Relaxed surfaces of ZrTc2 (P63/mmc)

Miller indices refer to the conventional cell with roughly a = 5.2 Å, c = 8.6 Å. A slab's termination, or an adsorbate's site, needn't be the most stable one. Unless it was free, the lattice is the bulk crystal's, which may come from another functional.

A (0001) slab (16 Tc and 8 Zr atoms), relaxed in RPBE:
24
Lattice="5.251 0 0 0 9.0951 0 0 0 23.7618" pbc="T T F"
Tc 0 9.023 7.814
Zr 2.626 7.518 8.221
Zr 0 3.075 8.3
Tc 1.378 0.808 9.63
Tc 3.873 0.808 9.63
Tc 0 7.417 9.632
Tc 2.626 3.05 9.711
Tc 1.329 5.276 9.707
Tc 3.923 5.276 9.707
Zr 2.626 7.576 11.301
Zr 0 3.037 11.359
Tc 0 0.036 11.786
Tc 2.626 4.511 11.976
Zr 2.626 1.511 12.403
Zr 0 6.066 12.461
Tc 0 1.498 14.051
Tc 1.248 3.74 14.132
Tc 4.004 3.74 14.132
Tc 2.626 6.226 14.13
Tc 1.297 8.366 14.055
Tc 3.954 8.366 14.055
Zr 2.626 1.472 15.461
Zr 0 6.125 15.541
Tc 2.626 4.619 15.948

A (0001) slab with N added as an adsorbate (1 N, 16 Tc and 8 Zr atoms), relaxed in RPBE with the first 15 atoms held:
25
Lattice="5.251 0 0 0 9.0951 0 0 0 23.7618" pbc="T T F"
Tc 0 9.023 6.564
Zr 2.626 7.518 6.971
Zr 0 3.075 7.05
Tc 1.378 0.808 8.38
Tc 3.873 0.808 8.38
Tc 0 7.417 8.382
Tc 2.626 3.05 8.461
Tc 1.329 5.276 8.457
Tc 3.923 5.276 8.457
Zr 0 3.037 10.109
Zr 2.626 7.576 10.051
Tc 0 0.036 10.536
Tc 2.626 4.511 10.726
Zr 2.626 1.511 11.153
Zr 0 6.066 11.211
Tc 0 1.53 12.811
Tc 1.263 3.786 12.835
Tc 3.988 3.786 12.835
Tc 2.625 6.272 12.831
Tc 1.292 8.39 12.829
Tc 3.959 8.39 12.829
Zr 0 6.1 14.295
Zr 2.626 1.616 14.383
Tc 2.626 4.511 14.854
N 2.626 3.044 15.865

A (0001) slab with N added as an adsorbate (1 N, 16 Tc and 8 Zr atoms), relaxed in RPBE with the first 15 atoms held:
25
Lattice="5.251 0 0 0 9.0951 0 0 0 23.7618" pbc="T T F"
Tc 0 9.023 6.564
Zr 2.626 7.518 6.971
Zr 0 3.075 7.05
Tc 1.378 0.808 8.38
Tc 3.873 0.808 8.38
Tc 0 7.417 8.382
Tc 2.626 3.05 8.461
Tc 1.329 5.276 8.457
Tc 3.923 5.276 8.457
Zr 0 3.037 10.109
Zr 2.626 7.576 10.051
Tc 0 0.036 10.536
Tc 2.626 4.511 10.726
Zr 2.626 1.511 11.153
Zr 0 6.066 11.211
Tc 0 1.423 12.801
Tc 2.625 6.161 12.796
Tc 1.306 8.309 12.77
Tc 3.945 8.308 12.771
Tc 1.24 3.677 12.976
Tc 4.01 3.679 12.977
Zr 2.627 1.273 14.288
Zr 0 6.116 14.291
N 2.624 3.28 14.576
Tc 2.627 5.156 14.925

A (0001) slab with O added as an adsorbate (1 O, 16 Tc and 8 Zr atoms), relaxed in RPBE with the first 15 atoms held:
25
Lattice="5.251 0 0 0 9.0951 0 0 0 23.7618" pbc="T T F"
Tc 0 9.023 6.564
Zr 2.626 7.518 6.971
Zr 0 3.075 7.05
Tc 1.378 0.808 8.38
Tc 3.873 0.808 8.38
Tc 0 7.417 8.382
Tc 2.626 3.05 8.461
Tc 1.329 5.276 8.457
Tc 3.923 5.276 8.457
Zr 0 3.037 10.109
Zr 2.626 7.576 10.051
Tc 0 0.036 10.536
Tc 2.626 4.511 10.726
Zr 2.626 1.511 11.153
Zr 0 6.066 11.211
Tc 0 1.503 12.812
Tc 1.253 3.768 12.829
Tc 3.998 3.769 12.829
Tc 1.296 8.359 12.825
Tc 3.956 8.358 12.825
Tc 2.625 6.248 12.852
Zr 0 6.06 14.299
Zr 2.626 1.594 14.363
Tc 2.628 4.477 14.805
O 2.626 2.89 15.897
